Relaxed point defects in AsTa29N50 (Amm2)

Each is one defect in a periodic cell, named by the atoms that it adds and removes. Nearby atoms may have rearranged, and its site needn't be the most stable one. Unless it was free, the lattice is the bulk crystal's, which may come from another functional.

One N vacancy (AsN49Ta29, net moment 1 μB), relaxed in r2SCAN:
79
Lattice="0 0 -10.2525 -10.2772 0 0 0 9.6646 15.3788" pbc="T T T"
Ta -5.139 1.933 -7.112
Ta -8.422 1.844 -6.557
Ta -1.855 1.844 -6.557
N -6.48 1.976 -5.617
N -3.798 1.976 -5.617
N -8.924 1.853 -4.652
N -1.354 1.853 -4.652
Ta -7.096 1.962 -3.811
Ta -3.181 1.962 -3.811
N -6.989 3.884 -3.162
N -3.288 3.884 -3.162
N -6.951 0.028 -3.143
N -3.326 0.028 -3.143
Ta 0 1.84 -3.148
N -5.139 1.964 -2.711
N 0 3.804 -2.585
Ta -5.139 0.065 -1.995
Ta -5.139 3.881 -2.016
N -8.504 1.95 -1.928
N -1.773 1.95 -1.928
Ta -8.28 0.011 -1.402
Ta -1.997 0.011 -1.402
Ta -8.316 3.878 -1.36
Ta -1.962 3.878 -1.36
N -6.484 0.079 -0.472
N -3.794 0.079 -0.472
N -6.502 3.905 -0.5
N -3.776 3.905 -0.5
N -8.938 3.853 0.468
N -1.339 3.853 0.468
Ta -7.104 3.841 1.382
Ta -3.173 3.841 1.382
N -6.974 1.914 1.963
N -3.303 1.914 1.963
Ta 0 3.844 2.044
N -6.926 5.794 1.957
N -3.352 5.794 1.957
N -5.139 3.846 2.401
N -5.139 7.755 2.439
N 0 5.803 2.718
N 0 2.037 2.858
N -8.423 3.87 3.116
N -1.855 3.87 3.116
Ta -5.139 5.784 3.086
N -8.437 7.726 3.11
N -1.84 7.726 3.11
Ta -8.323 5.773 3.714
Ta -1.954 5.773 3.714
N -6.471 5.789 4.627
N -3.807 5.789 4.627
N -8.916 5.786 5.561
N -1.362 5.786 5.561
N -8.884 9.441 5.578
N -1.393 9.441 5.578
Ta -7.1 5.791 6.438
Ta -3.178 5.791 6.438
Ta -7.086 9.649 6.533
Ta -3.192 9.649 6.533
As 0 8.995 6.64
Ta 0 5.599 7.08
N -6.902 7.688 7.091
N -3.376 7.688 7.091
N -5.139 5.767 7.528
N -5.139 9.655 7.575
Ta -5.139 7.695 8.195
N -8.641 5.886 8.284
N -1.637 5.886 8.284
N -8.353 9.596 8.315
N -1.925 9.596 8.315
Ta -8.162 7.757 8.952
Ta -2.116 7.757 8.952
N -6.441 7.695 9.805
N -3.837 7.695 9.805
N -8.922 7.752 10.731
N -1.355 7.752 10.731
Ta -7.081 7.739 11.694
Ta -3.196 7.739 11.694
Ta 0 7.72 12.247
N 0 9.626 12.969
